Relaxed surfaces of BTiIn (P-3m1)

Miller indices refer to the conventional cell with roughly a = 3.1 Å, c = 32.7 Å. A slab's termination, or an adsorbate's site, needn't be the most stable one. Unless it was free, the lattice is the bulk crystal's, which may come from another functional.

A (0001) slab (6 B, 6 In and 6 Ti atoms), relaxed in r2SCAN:
18
Lattice="3.0923 0 0 -1.5461 2.678 0 0 0 44.2221" pbc="T T F"
In 1.546 0.893 7.414
In 1.546 0.893 10.336
Ti 0 0 12.719
B 1.546 0.893 14.244
B 0 1.785 14.247
Ti 0 0 15.769
In 1.546 0.893 18.178
Ti 0 0 20.585
B 1.546 0.893 22.124
B 0 1.785 22.098
Ti 0 0 23.637
In 0 1.785 26.044
Ti 0 0 28.453
B 1.546 0.893 29.975
B 0 1.785 29.979
Ti 0 0 31.503
In 0 1.785 33.887
In 0 1.785 36.808

A (0001) slab (6 B, 6 In and 6 Ti atoms), relaxed in RPBE:
18
Lattice="3.1304 0 0 -1.5652 2.711 0 0 0 44.6954" pbc="T T F"
In 1.565 0.904 7.407
In 1.565 0.904 10.41
Ti 0 0 12.843
B 1.565 0.904 14.376
B 0 1.807 14.38
Ti 0 0 15.911
In 1.565 0.904 18.363
Ti 0 0 20.812
B 0 1.807 22.336
B 1.565 0.904 22.36
Ti 0 0 23.883
In 0 1.807 26.333
Ti 0 0 28.785
B 1.565 0.904 30.315
B 0 1.807 30.319
Ti 0 0 31.853
In 0 1.807 34.286
In 0 1.807 37.288

A (0001) slab with CO added as an adsorbate (24 B, 1 C, 24 In, 1 O and 24 Ti atoms), relaxed in RPBE with the first 40 atoms held:
74
Lattice="6.2608 0 0 -3.1304 5.422 0 0 0 44.6954" pbc="T T F"
In 1.565 0.904 6.157
In 4.696 0.904 6.157
In 0 3.615 6.157
In 3.13 3.615 6.157
In 1.565 0.904 9.16
In 4.696 0.904 9.16
In 0 3.615 9.16
In 3.13 3.615 9.16
Ti 0 0 11.593
Ti 3.13 0 11.593
Ti -1.565 2.711 11.593
Ti 1.565 2.711 11.593
B 1.565 0.904 13.126
B 4.696 0.904 13.126
B 0 1.807 13.13
B 3.13 1.807 13.13
B 0 3.615 13.126
B 3.13 3.615 13.126
B -1.565 4.518 13.13
B 1.565 4.518 13.13
Ti 0 0 14.661
Ti 3.13 0 14.661
Ti -1.565 2.711 14.661
Ti 1.565 2.711 14.661
In 1.565 0.904 17.113
In 4.696 0.904 17.113
In 0 3.615 17.113
In 3.13 3.615 17.113
Ti 0 0 19.562
Ti 3.13 0 19.562
Ti -1.565 2.711 19.562
Ti 1.565 2.711 19.562
B 1.565 0.904 21.11
B 4.696 0.904 21.11
B 0 1.807 21.086
B 3.13 1.807 21.086
B 0 3.615 21.11
B 3.13 3.615 21.11
B -1.565 4.518 21.086
B 1.565 4.518 21.086
Ti 0.001 0 22.632
Ti 3.131 0 22.632
Ti -1.565 2.711 22.632
Ti 1.566 2.711 22.632
In 0.003 1.809 25.081
In 3.133 1.809 25.081
In -1.562 4.52 25.081
In 1.568 4.52 25.081
Ti 0.005 0.002 27.53
Ti 3.135 0.002 27.53
Ti -1.561 2.713 27.53
Ti 1.57 2.713 27.53
B 1.57 0.906 29.061
B 4.7 0.906 29.061
B 0.005 1.81 29.065
B 3.135 1.81 29.066
B 0.005 3.617 29.061
B 3.135 3.617 29.061
B -1.56 4.521 29.065
B 1.57 4.521 29.065
Ti 0.005 0.003 30.602
Ti 3.135 0.003 30.602
Ti -1.56 2.713 30.602
Ti 1.57 2.713 30.602
In 0.007 1.81 33.025
In 3.137 1.81 33.029
In -1.56 4.522 33.024
In 1.572 4.522 33.025
In 0.042 1.826 36.057
In 3.17 1.826 36.064
In -1.521 4.535 36.056
In 1.61 4.539 36.056
O 3.265 2.589 41.136
C 3.337 1.471 41.345
